Relaxed structures from a DFT study of the etch step (*O)2SiF2 + NH3(g) → (*O)SiF2(NH2) + *OH (NH3 breaking the Si-O back bond; once the site has reacted with 1 HF) on amorphous SiO2 with 4.1 OH per nm²

They can include metastable forms, forms that only their symmetry keeps from distorting, and reference structures, such as a clean host or a free molecule. Many lattices were held, and may come from another functional. Learned potentials proposed many of the starting structures, and made any amorphous part.

A slab (2 F, 15 H, 1 N, 59 O and 29 Si atoms), relaxed in r2SCAN+rVV10 with the first 34 atoms held:
106
Lattice="12.0481 0 0 -0.1842 12.0409 0 0 0 27.5" pbc="T T F"
H 6.495 8.504 6
H 1.397 2.37 6.221
H 5.891 4.253 6.189
H 11.44 11.547 6.235
O 0.269 11.591 6.618
O 0.771 2.226 6.933
O 8.161 3.645 7.092
H 10.633 4.226 7.212
Si 6.606 3.958 7.436
Si 6.571 8.685 7.449
Si 0.771 0.764 7.654
O 7.192 10.182 7.743
H 2.94 4.14 7.884
Si 9.444 3.98 8.027
O 5.941 2.668 8.148
O 7.549 7.546 8.092
O 5.076 8.57 8.086
O 2.237 0.405 8.21
O 6.488 5.182 8.481
O 9.145 0.083 8.704
O 11.695 0.874 8.784
O 9.067 5.368 8.81
O 3.884 10.753 8.875
O 9.703 2.679 8.951
Si 7.654 6.183 8.968
Si 7.948 10.878 9
Si 3.326 0.06 9.347
Si 10.2 1.178 9.301
Si 4.285 9.267 9.312
O 8.806 9.659 9.647
O 2.968 8.441 9.835
O 6.863 11.426 10.101
O 5.329 9.28 10.562
O 2.308 11.819 10.685
Si 2.978 4.264 9.348
O 2.969 5.863 9.479
Si 5.358 2.51 9.639
O 4.473 1.154 9.664
O 4.352 3.715 10.008
O 1.76 3.552 10.178
O 7.367 6.468 10.537
O 6.658 2.617 10.579
Si 2.866 7.014 10.578
O 10.267 1.018 10.903
Si 9.265 9.551 11.203
O 1.453 6.785 11.341
O 10.821 9.909 11.392
O 4.174 7.014 11.549
O 11.746 3.069 11.731
Si 1.309 3.24 11.714
Si 7.138 11.565 11.727
O 9.075 3.133 11.849
O 8.982 8.08 11.796
Si 7.532 2.584 11.943
Si 4.976 8.397 11.905
Si 10.405 2.203 12.006
Si 7.68 7.135 11.97
O 8.416 10.632 12.05
Si 2.08 0.262 12.16
O 7.679 1.008 12.239
O 2.046 1.889 12.266
O 0.395 11.766 12.379
O 6.41 7.997 12.514
O 1.706 4.517 12.659
Si 11.627 10.412 12.695
Si 1.228 6.07 12.783
O 3.957 9.22 12.843
O 5.987 11.112 12.78
O 6.771 3.404 13.101
H 7.029 4.34 13.127
O 7.978 6.023 13.109
O 0.553 9.19 13.094
O 2.829 11.612 13.296
O 11.755 6.125 13.357
O 10.514 1.518 13.457
O 2.054 7.041 13.814
O 10.636 10.875 13.902
Si 3.445 10.258 13.971
Si 1.292 8.408 14.315
Si 6.14 11.047 14.431
Si 10.548 0.314 14.536
Si 8.302 6.223 14.721
O 9.745 6.953 14.846
O 7.176 9.848 14.849
Si 11.297 6.567 14.877
O 2.347 9.48 14.899
H 8.101 10.123 14.894
O 4.664 10.626 14.942
O 6.708 0.393 15.097
H 7.059 8.033 15.232
O 9.132 0.268 15.281
O 0.138 7.876 15.326
H 7.742 4.116 15.387
O 8.465 4.76 15.379
O 7.155 7.085 15.439
H 0.542 0.61 15.473
O 11.655 0.665 15.683
F 7.196 2.533 15.908
O 11.536 5.355 15.934
Si 7.9 1.074 16.037
H 9.59 3.032 16.35
H 0.34 5.33 16.375
N 9.349 2.213 16.914
H 10.207 1.698 17.103
F 7.609 0.434 17.467
H 8.988 2.575 17.793

A slab (2 F, 15 H, 1 N, 59 O and 29 Si atoms), relaxed in r2SCAN+rVV10 with the first 34 atoms held:
106
Lattice="12.0481 0 0 -0.1842 12.0409 0 0 0 27.5" pbc="T T F"
H 6.495 8.504 6
H 1.397 2.37 6.221
H 5.891 4.253 6.189
H 11.44 11.547 6.235
O 0.269 11.591 6.618
O 0.771 2.226 6.933
O 8.161 3.645 7.092
H 10.633 4.226 7.212
Si 6.606 3.958 7.436
Si 6.571 8.685 7.449
Si 0.771 0.764 7.654
O 7.192 10.182 7.743
H 2.94 4.14 7.884
Si 9.444 3.98 8.027
O 5.941 2.668 8.148
O 7.549 7.546 8.092
O 5.076 8.57 8.086
O 2.237 0.405 8.21
O 6.488 5.182 8.481
O 9.145 0.083 8.704
O 11.695 0.874 8.784
O 9.067 5.368 8.81
O 3.884 10.753 8.875
O 9.703 2.679 8.951
Si 7.654 6.183 8.968
Si 7.948 10.878 9
Si 3.326 0.06 9.347
Si 10.2 1.178 9.301
Si 4.285 9.267 9.312
O 8.806 9.659 9.647
O 2.968 8.441 9.835
O 6.863 11.426 10.101
O 5.329 9.28 10.562
O 2.308 11.819 10.685
Si 2.944 4.264 9.353
O 2.971 5.863 9.485
Si 5.345 2.519 9.64
O 4.483 1.15 9.661
O 4.316 3.702 10.007
O 1.715 3.572 10.196
O 6.621 2.689 10.621
O 7.386 6.446 10.551
Si 2.872 7.017 10.582
O 10.264 1.001 10.902
Si 9.292 9.554 11.195
O 1.458 6.777 11.341
O 10.86 9.874 11.351
O 4.176 7.029 11.559
Si 1.302 3.224 11.741
Si 7.15 11.547 11.719
O 11.747 2.991 11.839
O 9.001 8.081 11.783
Si 7.537 2.579 11.948
O 9.087 3.115 11.876
Si 4.975 8.417 11.913
Si 7.685 7.16 11.967
O 8.449 10.645 12.029
Si 10.389 2.134 12.053
Si 2.075 0.262 12.162
O 7.678 1.004 12.205
O 2.081 1.889 12.256
O 0.382 11.773 12.333
O 6.424 8.039 12.484
Si 11.678 10.38 12.648
O 1.693 4.511 12.677
Si 1.232 6.07 12.783
O 5.98 11.116 12.751
O 3.975 9.23 12.874
O 0.65 9.186 13.035
O 6.851 3.329 13.215
O 7.952 6.125 13.195
H 7.044 4.279 13.281
O 11.754 6.142 13.346
O 2.818 11.607 13.29
O 10.34 1.417 13.505
O 2.07 7.022 13.822
O 10.686 10.764 13.866
Si 3.46 10.284 13.99
Si 1.328 8.412 14.298
Si 6.147 11.16 14.406
Si 10.573 0.168 14.561
H 8.881 2.332 14.667
O 6.45 0.73 14.807
Si 8.185 6.629 14.759
Si 11.307 6.578 14.869
O 9.758 6.94 14.906
O 2.374 9.476 14.914
O 4.67 10.725 14.942
O 7.354 10.346 14.985
H 7.344 8.809 15.14
O 7.257 7.8 15.27
O 0.146 7.896 15.29
H 8.435 11.271 15.314
O 11.865 0.697 15.406
O 9.274 0.03 15.49
H 8.284 3.664 15.53
N 8.458 2.629 15.554
O 7.815 5.284 15.646
Si 6.932 1.729 15.913
O 11.513 5.346 15.909
H 0.113 0.136 16.128
F 5.918 2.914 16.129
H 0.351 5.009 16.059
H 7.04 5.399 16.206
H 9.158 2.416 16.268
F 7.187 1.11 17.332

A slab (2 F, 15 H, 1 N, 59 O and 29 Si atoms), relaxed in r2SCAN+rVV10 with the first 34 atoms held:
106
Lattice="12.0481 0 0 -0.1842 12.0409 0 0 0 27.5" pbc="T T F"
H 6.495 8.504 6
H 1.397 2.37 6.221
H 5.891 4.253 6.189
H 11.44 11.547 6.235
O 0.269 11.591 6.618
O 0.771 2.226 6.933
O 8.161 3.645 7.092
H 10.633 4.226 7.212
Si 6.606 3.958 7.436
Si 6.571 8.685 7.449
Si 0.771 0.764 7.654
O 7.192 10.182 7.743
H 2.94 4.14 7.884
Si 9.444 3.98 8.027
O 5.941 2.668 8.148
O 7.549 7.546 8.092
O 5.076 8.57 8.086
O 2.237 0.405 8.21
O 6.488 5.182 8.481
O 9.145 0.083 8.704
O 11.695 0.874 8.784
O 9.067 5.368 8.81
O 3.884 10.753 8.875
O 9.703 2.679 8.951
Si 7.654 6.183 8.968
Si 7.948 10.878 9
Si 3.326 0.06 9.347
Si 10.2 1.178 9.301
Si 4.285 9.267 9.312
O 8.806 9.659 9.647
O 2.968 8.441 9.835
O 6.863 11.426 10.101
O 5.329 9.28 10.562
O 2.308 11.819 10.685
Si 2.963 4.263 9.351
O 2.978 5.863 9.484
Si 5.356 2.513 9.646
O 4.481 1.15 9.661
O 4.334 3.706 10.008
O 1.737 3.569 10.19
O 7.366 6.452 10.544
O 6.626 2.645 10.633
Si 2.87 7.015 10.58
O 10.262 1.012 10.902
Si 9.268 9.537 11.2
O 1.457 6.779 11.341
O 10.827 9.879 11.369
O 4.173 7.025 11.561
Si 1.3 3.23 11.728
Si 7.145 11.555 11.715
O 11.742 3.032 11.784
O 8.995 8.06 11.782
O 9.081 3.128 11.865
Si 4.974 8.41 11.91
Si 10.394 2.168 12.038
Si 7.544 2.57 11.971
Si 7.675 7.144 11.967
O 8.394 10.595 12.052
Si 2.059 0.262 12.156
O 7.716 0.99 12.219
O 2.058 1.887 12.257
O 0.371 11.761 12.312
O 6.422 8.038 12.495
O 1.695 4.51 12.674
Si 11.654 10.385 12.656
O 5.944 11.167 12.741
Si 1.221 6.064 12.778
O 3.971 9.224 12.871
O 0.617 9.184 13.042
O 6.831 3.312 13.216
O 7.948 6.091 13.169
O 11.741 6.129 13.336
O 2.796 11.598 13.288
H 7.12 4.225 13.363
O 10.43 1.46 13.484
O 2.047 7.02 13.824
O 10.679 10.806 13.881
Si 3.421 10.265 13.979
Si 1.289 8.398 14.301
Si 6.033 11.294 14.379
Si 10.706 0.256 14.535
O 6.319 0.812 14.81
Si 8.182 6.486 14.758
Si 11.294 6.539 14.868
O 9.735 6.875 14.925
O 2.344 9.462 14.911
O 4.636 10.705 14.935
O 7.253 10.426 14.988
H 7.304 8.592 15.129
H 8.077 10.932 15.2
O 0.028 0.7 15.295
O 7.212 7.636 15.301
O 0.103 7.883 15.283
O 9.435 0.082 15.528
O 7.856 5.12 15.584
H 8.365 3.089 15.749
H 8.993 0.923 15.852
F 5.477 3.038 15.871
H 6.967 5.054 15.948
O 11.542 5.319 15.903
H 0.357 0.117 15.983
H 0.365 4.921 15.969
Si 6.449 1.806 16.055
N 8.069 2.289 16.308
H 8.294 2.498 17.275
F 5.996 1.074 17.38

A slab (2 F, 15 H, 1 N, 59 O and 29 Si atoms), relaxed in r2SCAN+rVV10 with the first 34 atoms held:
106
Lattice="12.0481 0 0 -0.1842 12.0409 0 0 0 27.5" pbc="T T F"
H 6.495 8.504 6
H 1.397 2.37 6.221
H 5.891 4.253 6.189
H 11.44 11.547 6.235
O 0.269 11.591 6.618
O 0.771 2.226 6.933
O 8.161 3.645 7.092
H 10.633 4.226 7.212
Si 6.606 3.958 7.436
Si 6.571 8.685 7.449
Si 0.771 0.764 7.654
O 7.192 10.182 7.743
H 2.94 4.14 7.884
Si 9.444 3.98 8.027
O 5.941 2.668 8.148
O 7.549 7.546 8.092
O 5.076 8.57 8.086
O 2.237 0.405 8.21
O 6.488 5.182 8.481
O 9.145 0.083 8.704
O 11.695 0.874 8.784
O 9.067 5.368 8.81
O 3.884 10.753 8.875
O 9.703 2.679 8.951
Si 7.654 6.183 8.968
Si 7.948 10.878 9
Si 3.326 0.06 9.347
Si 10.2 1.178 9.301
Si 4.285 9.267 9.312
O 8.806 9.659 9.647
O 2.968 8.441 9.835
O 6.863 11.426 10.101
O 5.329 9.28 10.562
O 2.308 11.819 10.685
Si 2.96 4.268 9.351
O 2.983 5.868 9.483
Si 5.35 2.514 9.64
O 4.481 1.148 9.66
O 4.329 3.704 10.008
O 1.732 3.581 10.191
O 7.348 6.457 10.533
O 6.631 2.647 10.607
Si 2.865 7.017 10.582
O 10.254 1.017 10.904
Si 9.272 9.534 11.202
O 1.451 6.779 11.336
O 10.825 9.872 11.407
O 4.164 7.031 11.567
Si 1.285 3.243 11.725
Si 7.154 11.565 11.71
O 11.728 3.043 11.772
O 9.063 3.138 11.841
O 8.972 8.061 11.783
Si 4.975 8.409 11.914
Si 10.377 2.183 12.032
Si 7.528 2.584 11.956
Si 7.667 7.124 11.96
O 8.408 10.606 12.056
Si 2.059 0.266 12.159
O 7.684 1.004 12.221
O 2.047 1.898 12.259
O 0.369 11.773 12.319
O 6.413 8.001 12.512
O 1.674 4.521 12.681
Si 11.634 10.415 12.699
Si 1.215 6.089 12.788
O 5.99 11.116 12.75
O 3.998 9.244 12.882
O 7.949 6.008 13.101
O 0.599 9.223 13.102
O 6.787 3.345 13.172
H 6.969 4.298 13.181
O 11.736 6.177 13.334
O 2.815 11.612 13.286
O 10.39 1.5 13.486
O 2.055 7.051 13.81
O 10.631 10.874 13.891
Si 3.444 10.288 13.991
Si 1.311 8.423 14.33
Si 6.157 11.022 14.378
Si 10.764 0.334 14.564
H 8.076 9.883 14.552
Si 8.318 6.27 14.689
O 9.698 7.13 14.734
Si 11.238 6.648 14.835
O 7.152 9.807 14.829
H 1.953 3.16 14.859
O 2.387 9.47 14.923
O 4.678 10.726 14.94
O 6.896 0.366 15.001
O 0.094 0.622 15.3
O 0.136 7.891 15.317
H 6.965 7.959 15.28
H 0.501 1.553 15.398
H 8.103 4.084 15.421
O 8.683 4.852 15.374
O 7.122 7.015 15.452
O 9.496 0.253 15.587
N 1.29 2.971 15.605
H 0.709 3.803 15.704
O 11.389 5.415 15.879
Si 8.06 0.767 16.033
H 10.555 4.93 15.998
F 8.039 2.345 16.153
H 1.83 2.885 16.46
F 7.732 0.214 17.464

A slab (2 F, 15 H, 1 N, 59 O and 29 Si atoms), relaxed in r2SCAN+rVV10 with the first 34 atoms held:
106
Lattice="12.0481 0 0 -0.1842 12.0409 0 0 0 27.5" pbc="T T F"
H 6.495 8.504 6
H 1.397 2.37 6.221
H 5.891 4.253 6.189
H 11.44 11.547 6.235
O 0.269 11.591 6.618
O 0.771 2.226 6.933
O 8.161 3.645 7.092
H 10.633 4.226 7.212
Si 6.606 3.958 7.436
Si 6.571 8.685 7.449
Si 0.771 0.764 7.654
O 7.192 10.182 7.743
H 2.94 4.14 7.884
Si 9.444 3.98 8.027
O 5.941 2.668 8.148
O 7.549 7.546 8.092
O 5.076 8.57 8.086
O 2.237 0.405 8.21
O 6.488 5.182 8.481
O 9.145 0.083 8.704
O 11.695 0.874 8.784
O 9.067 5.368 8.81
O 3.884 10.753 8.875
O 9.703 2.679 8.951
Si 7.654 6.183 8.968
Si 7.948 10.878 9
Si 3.326 0.06 9.347
Si 10.2 1.178 9.301
Si 4.285 9.267 9.312
O 8.806 9.659 9.647
O 2.968 8.441 9.835
O 6.863 11.426 10.101
O 5.329 9.28 10.562
O 2.308 11.819 10.685
Si 2.96 4.269 9.351
O 2.984 5.868 9.482
Si 5.35 2.514 9.64
O 4.481 1.149 9.66
O 4.329 3.704 10.008
O 1.731 3.583 10.192
O 7.348 6.456 10.533
O 6.63 2.649 10.608
Si 2.866 7.017 10.581
O 10.253 1.017 10.904
Si 9.271 9.534 11.202
O 1.453 6.778 11.336
O 10.824 9.874 11.408
O 4.165 7.031 11.567
Si 1.285 3.244 11.726
Si 7.154 11.565 11.71
O 11.728 3.043 11.772
O 9.063 3.138 11.841
O 8.974 8.06 11.782
Si 4.975 8.409 11.914
Si 10.377 2.183 12.033
Si 7.528 2.583 11.956
Si 7.668 7.123 11.96
O 8.405 10.604 12.057
Si 2.058 0.266 12.159
O 7.685 1.004 12.22
O 2.047 1.898 12.26
O 0.367 11.774 12.318
O 6.414 8 12.512
O 1.671 4.522 12.683
Si 11.632 10.418 12.7
O 5.986 11.119 12.747
Si 1.214 6.09 12.788
O 4 9.243 12.884
O 7.95 6.008 13.103
O 0.597 9.226 13.103
O 6.789 3.343 13.175
H 6.964 4.297 13.181
O 11.735 6.184 13.334
O 2.814 11.612 13.284
O 10.39 1.5 13.486
O 2.054 7.053 13.811
O 10.629 10.876 13.892
Si 3.444 10.289 13.991
Si 1.31 8.425 14.33
Si 6.154 11.026 14.375
H 8.073 9.884 14.538
Si 10.761 0.335 14.567
Si 8.319 6.272 14.691
O 9.698 7.134 14.737
Si 11.238 6.653 14.835
O 7.151 9.811 14.824
H 1.993 3.127 14.92
O 2.388 9.471 14.923
O 4.677 10.728 14.94
O 6.892 0.371 14.997
O 0.091 0.62 15.304
O 0.136 7.895 15.319
H 6.963 7.961 15.277
H 0.498 1.55 15.412
H 8.108 4.085 15.416
O 8.685 4.856 15.38
O 7.122 7.018 15.453
O 9.491 0.256 15.588
N 1.29 2.967 15.635
H 0.717 3.809 15.685
O 11.392 5.419 15.879
Si 8.053 0.767 16.034
H 10.559 4.93 15.994
F 8.03 2.344 16.164
H 1.783 2.896 16.52
F 7.718 0.204 17.459

A slab (2 F, 15 H, 1 N, 59 O and 29 Si atoms), relaxed in r2SCAN+rVV10 with the first 34 atoms held:
106
Lattice="12.0481 0 0 -0.1842 12.0409 0 0 0 27.5" pbc="T T F"
H 6.495 8.504 6
H 1.397 2.37 6.221
H 5.891 4.253 6.189
H 11.44 11.547 6.235
O 0.269 11.591 6.618
O 0.771 2.226 6.933
O 8.161 3.645 7.092
H 10.633 4.226 7.212
Si 6.606 3.958 7.436
Si 6.571 8.685 7.449
Si 0.771 0.764 7.654
O 7.192 10.182 7.743
H 2.94 4.14 7.884
Si 9.444 3.98 8.027
O 5.941 2.668 8.148
O 7.549 7.546 8.092
O 5.076 8.57 8.086
O 2.237 0.405 8.21
O 6.488 5.182 8.481
O 9.145 0.083 8.704
O 11.695 0.874 8.784
O 9.067 5.368 8.81
O 3.884 10.753 8.875
O 9.703 2.679 8.951
Si 7.654 6.183 8.968
Si 7.948 10.878 9
Si 3.326 0.06 9.347
Si 10.2 1.178 9.301
Si 4.285 9.267 9.312
O 8.806 9.659 9.647
O 2.968 8.441 9.835
O 6.863 11.426 10.101
O 5.329 9.28 10.562
O 2.308 11.819 10.685
Si 2.956 4.271 9.352
O 2.97 5.869 9.493
Si 5.35 2.517 9.646
O 4.477 1.15 9.662
O 4.327 3.708 10.001
O 1.728 3.573 10.187
O 7.369 6.473 10.529
O 6.609 2.635 10.643
Si 2.858 7.021 10.593
O 10.265 1.034 10.906
Si 9.274 9.54 11.195
O 1.446 6.791 11.352
O 10.817 9.947 11.377
O 4.166 7.033 11.57
Si 1.294 3.26 11.731
Si 7.155 11.567 11.705
O 11.734 3.05 11.788
O 9.018 8.066 11.777
O 9.053 3.149 11.895
Si 4.994 8.397 11.913
Si 10.376 2.201 12.034
Si 7.516 2.574 11.987
Si 7.71 7.122 11.96
O 8.371 10.562 12.076
Si 2.076 0.286 12.15
O 7.767 0.986 12.182
O 2.06 1.91 12.26
O 0.376 11.824 12.373
O 6.442 7.997 12.499
O 1.69 4.535 12.67
Si 11.639 10.441 12.672
O 5.965 11.181 12.743
Si 1.203 6.089 12.804
O 4.028 9.246 12.889
O 0.616 9.26 13.043
O 8.06 6.038 13.086
O 6.701 3.254 13.182
O 2.811 11.623 13.292
O 11.727 6.155 13.355
O 10.42 1.496 13.488
O 2.029 7.079 13.817
H 7.2 3.692 13.896
O 10.634 10.878 13.883
Si 3.439 10.282 13.983
H 7.948 9.794 14.197
Si 1.266 8.446 14.305
Si 6.131 11.038 14.364
Si 10.707 0.32 14.556
Si 8.279 6.149 14.695
O 7.157 9.826 14.754
Si 11.343 6.539 14.929
O 2.348 9.5 14.903
O 4.66 10.737 14.944
O 6.877 0.36 15.042
O 9.743 6.766 14.98
H 0.838 0.63 15.056
O 8.151 4.588 15.177
O 0.043 7.978 15.249
H 7.072 7.956 15.33
O 12.014 0.671 15.456
O 7.145 6.998 15.457
O 9.486 0.293 15.614
H 7.773 4.412 16.043
O 11.909 5.475 15.958
Si 8.018 0.627 16.135
H 11.484 4.602 16.265
F 7.931 2.153 16.546
H 11.454 2.411 16.603
H 9.953 3.061 16.567
N 10.906 3.224 16.875
F 7.56 11.851 17.447
H 10.893 3.258 17.889

A slab (2 F, 15 H, 1 N, 59 O and 29 Si atoms), relaxed in r2SCAN+rVV10 with the first 34 atoms held:
106
Lattice="12.0481 0 0 -0.1842 12.0409 0 0 0 27.5" pbc="T T F"
H 6.495 8.504 6
H 1.397 2.37 6.221
H 5.891 4.253 6.189
H 11.44 11.547 6.235
O 0.269 11.591 6.618
O 0.771 2.226 6.933
O 8.161 3.645 7.092
H 10.633 4.226 7.212
Si 6.606 3.958 7.436
Si 6.571 8.685 7.449
Si 0.771 0.764 7.654
O 7.192 10.182 7.743
H 2.94 4.14 7.884
Si 9.444 3.98 8.027
O 5.941 2.668 8.148
O 7.549 7.546 8.092
O 5.076 8.57 8.086
O 2.237 0.405 8.21
O 6.488 5.182 8.481
O 9.145 0.083 8.704
O 11.695 0.874 8.784
O 9.067 5.368 8.81
O 3.884 10.753 8.875
O 9.703 2.679 8.951
Si 7.654 6.183 8.968
Si 7.948 10.878 9
Si 3.326 0.06 9.347
Si 10.2 1.178 9.301
Si 4.285 9.267 9.312
O 8.806 9.659 9.647
O 2.968 8.441 9.835
O 6.863 11.426 10.101
O 5.329 9.28 10.562
O 2.308 11.819 10.685
Si 2.946 4.267 9.355
O 2.967 5.867 9.492
Si 5.347 2.517 9.64
O 4.483 1.148 9.66
O 4.319 3.703 10.006
O 1.715 3.586 10.197
O 7.364 6.471 10.533
O 6.631 2.664 10.606
Si 2.861 7.02 10.589
O 10.251 1.01 10.901
Si 9.282 9.547 11.198
O 1.453 6.79 11.359
O 10.84 9.893 11.369
O 4.167 7.03 11.567
Si 1.29 3.244 11.741
Si 7.156 11.564 11.709
O 11.736 3.012 11.814
O 8.988 8.079 11.796
O 9.067 3.123 11.856
Si 4.981 8.407 11.913
Si 10.376 2.159 12.048
Si 7.525 2.586 11.957
Si 7.685 7.132 11.965
O 8.426 10.625 12.054
Si 2.076 0.286 12.157
O 7.659 1.006 12.223
O 2.082 1.911 12.248
O 0.376 11.812 12.321
O 6.421 8.001 12.511
Si 11.669 10.426 12.649
O 1.673 4.528 12.683
O 5.998 11.097 12.749
Si 1.213 6.084 12.804
O 4.002 9.239 12.884
O 0.67 9.248 13.003
O 7.976 6.01 13.091
O 6.783 3.346 13.176
H 6.922 4.306 13.157
O 2.835 11.623 13.273
O 11.727 6.158 13.355
O 10.353 1.434 13.483
O 2.028 7.061 13.839
O 10.681 10.827 13.873
Si 3.452 10.299 13.98
Si 1.309 8.47 14.283
Si 6.158 11.007 14.376
H 8.073 9.861 14.542
Si 10.743 0.27 14.557
Si 8.322 6.186 14.699
Si 11.276 6.684 14.842
O 9.71 7.028 14.819
O 7.154 9.795 14.835
O 2.379 9.501 14.91
O 4.681 10.718 14.941
O 6.885 0.355 15.007
O 0.073 8.032 15.241
O 0.04 0.618 15.343
H 8.006 3.994 15.254
O 8.613 4.737 15.327
H 6.982 7.899 15.276
O 7.131 6.957 15.454
O 9.472 0.147 15.574
O 11.662 5.537 15.937
H 11.976 1.395 15.983
Si 8.053 0.671 16.061
F 8.085 2.233 16.293
H 11.5 3.561 16.486
H -0.032 5.882 16.761
N 11.518 2.672 16.983
H 10.587 2.543 17.369
F 7.726 0.033 17.46
H 0.103 2.773 17.769

A slab (2 F, 12 H, 59 O and 29 Si atoms), relaxed in r2SCAN+rVV10 with the first 34 atoms held:
102
Lattice="12.0481 0 0 -0.1842 12.0409 0 0 0 27.5" pbc="T T F"
H 6.495 8.504 6
H 1.397 2.37 6.221
H 5.891 4.253 6.189
H 11.44 11.547 6.235
O 0.269 11.591 6.618
O 0.771 2.226 6.933
O 8.161 3.645 7.092
H 10.633 4.226 7.212
Si 6.606 3.958 7.436
Si 6.571 8.685 7.449
Si 0.771 0.764 7.654
O 7.192 10.182 7.743
H 2.94 4.14 7.884
Si 9.444 3.98 8.027
O 5.941 2.668 8.148
O 7.549 7.546 8.092
O 5.076 8.57 8.086
O 2.237 0.405 8.21
O 6.488 5.182 8.481
O 9.145 0.083 8.704
O 11.695 0.874 8.784
O 9.067 5.368 8.81
O 3.884 10.753 8.875
O 9.703 2.679 8.951
Si 7.654 6.183 8.968
Si 7.948 10.878 9
Si 3.326 0.06 9.347
Si 10.2 1.178 9.301
Si 4.285 9.267 9.312
O 8.806 9.659 9.647
O 2.968 8.441 9.835
O 6.863 11.426 10.101
O 5.329 9.28 10.562
O 2.308 11.819 10.685
Si 2.959 4.269 9.351
O 2.975 5.868 9.488
Si 5.349 2.515 9.64
O 4.48 1.15 9.66
O 4.331 3.709 10.006
O 1.734 3.573 10.185
O 7.348 6.456 10.533
O 6.629 2.643 10.61
Si 2.86 7.019 10.586
O 10.257 1.021 10.905
Si 9.266 9.531 11.203
O 1.448 6.791 11.344
O 10.817 9.883 11.411
O 4.164 7.031 11.566
Si 1.293 3.25 11.726
Si 7.152 11.567 11.709
O 9.062 3.145 11.835
O 11.732 3.054 11.767
O 8.974 8.057 11.783
Si 4.975 8.408 11.914
Si 10.381 2.2 12.019
Si 7.53 2.582 11.956
Si 7.667 7.119 11.962
O 8.396 10.596 12.063
Si 2.06 0.271 12.158
O 7.702 1.002 12.217
O 2.044 1.898 12.255
O 0.367 11.78 12.326
O 6.415 8.002 12.51
O 1.679 4.531 12.668
Si 11.637 10.419 12.696
O 5.979 11.134 12.745
Si 1.215 6.091 12.795
O 4.003 9.245 12.886
O 7.948 6.005 13.102
O 0.594 9.229 13.106
O 6.791 3.328 13.181
H 6.953 4.284 13.195
O 11.738 6.18 13.346
O 2.811 11.61 13.283
O 10.402 1.52 13.481
O 2.055 7.06 13.813
O 10.634 10.888 13.896
Si 3.439 10.288 13.991
Si 1.306 8.423 14.335
H 8.037 9.842 14.437
Si 6.144 11.028 14.371
Si 10.72 0.34 14.546
Si 8.321 6.264 14.692
O 9.699 7.124 14.735
O 7.145 9.814 14.81
Si 11.241 6.643 14.852
O 2.381 9.477 14.924
O 4.67 10.732 14.941
O 6.883 0.371 14.998
O 0.077 0.602 15.3
O 0.128 7.904 15.32
H 6.96 7.951 15.286
H 8.063 4.1 15.446
O 8.675 4.84 15.37
O 7.121 7.008 15.453
O 9.482 0.304 15.591
H 0.269 1.469 15.666
O 11.406 5.434 15.909
Si 8.027 0.773 16.047
H 10.593 4.922 16.032
F 7.984 2.344 16.206
F 7.722 0.171 17.461

A slab (2 F, 15 H, 1 N, 59 O and 29 Si atoms), relaxed in r2SCAN+rVV10 with the first 34 atoms held:
106
Lattice="12.0481 0 0 -0.1842 12.0409 0 0 0 27.5" pbc="T T F"
H 6.495 8.504 6
H 1.397 2.37 6.221
H 5.891 4.253 6.189
H 11.44 11.547 6.235
O 0.269 11.591 6.618
O 0.771 2.226 6.933
O 8.161 3.645 7.092
H 10.633 4.226 7.212
Si 6.606 3.958 7.436
Si 6.571 8.685 7.449
Si 0.771 0.764 7.654
O 7.192 10.182 7.743
H 2.94 4.14 7.884
Si 9.444 3.98 8.027
O 5.941 2.668 8.148
O 7.549 7.546 8.092
O 5.076 8.57 8.086
O 2.237 0.405 8.21
O 6.488 5.182 8.481
O 9.145 0.083 8.704
O 11.695 0.874 8.784
O 9.067 5.368 8.81
O 3.884 10.753 8.875
O 9.703 2.679 8.951
Si 7.654 6.183 8.968
Si 7.948 10.878 9
Si 3.326 0.06 9.347
Si 10.2 1.178 9.301
Si 4.285 9.267 9.312
O 8.806 9.659 9.647
O 2.968 8.441 9.835
O 6.863 11.426 10.101
O 5.329 9.28 10.562
O 2.308 11.819 10.685
Si 2.97 4.265 9.354
O 2.991 5.863 9.492
Si 5.354 2.507 9.635
O 4.479 1.148 9.661
O 4.342 3.702 10.013
O 1.746 3.563 10.191
O 7.356 6.452 10.541
O 6.655 2.616 10.576
Si 2.871 7.018 10.588
O 10.265 1.008 10.903
Si 9.267 9.539 11.205
O 1.46 6.77 11.345
O 10.828 9.866 11.393
O 4.173 7.036 11.57
Si 1.311 3.232 11.73
Si 7.153 11.576 11.718
O 11.754 3.021 11.79
O 9.101 3.137 11.835
O 8.979 8.062 11.779
Si 7.561 2.593 11.914
Si 4.976 8.419 11.917
Si 10.401 2.165 12.034
Si 7.665 7.141 11.965
O 8.406 10.618 12.049
Si 2.062 0.257 12.158
O 7.708 1.021 12.222
O 2.062 1.885 12.269
O 0.373 11.759 12.315
O 6.422 8.038 12.507
O 1.706 4.509 12.675
Si 11.662 10.379 12.676
Si 1.232 6.067 12.795
O 5.968 11.197 12.766
O 3.995 9.251 12.881
O 6.821 3.471 13.053
H 7.215 4.362 13.14
O 7.923 6.055 13.146
O 0.624 9.186 13.075
O 11.755 6.139 13.347
O 2.8 11.604 13.292
O 10.411 1.469 13.489
O 2.075 7.028 13.817
O 10.688 10.822 13.893
Si 3.431 10.278 13.995
Si 1.316 8.394 14.325
Si 6.062 11.286 14.407
Si 10.715 0.264 14.542
H 5.776 3.517 14.73
Si 8.252 6.427 14.734
O 9.717 7.116 14.741
Si 11.241 6.609 14.843
O 6.422 0.792 14.89
O 2.376 9.455 14.924
O 4.64 10.748 14.947
O 7.231 10.344 15.002
H 7.176 8.365 15.21
H 8.074 10.803 15.211
O 0.144 7.86 15.311
O 0.024 0.629 15.353
H 0.329 1.538 15.351
O 7.145 7.405 15.361
O 9.435 0.035 15.52
O 8.347 5.027 15.539
N 5.917 3.366 15.726
H 7.542 4.496 15.718
O 11.362 5.379 15.887
H 9.093 0.756 16.064
Si 6.343 1.785 16.147
H 10.518 4.966 16.116
H 5.21 3.833 16.279
F 7.799 1.804 16.81
F 5.404 1.233 17.285
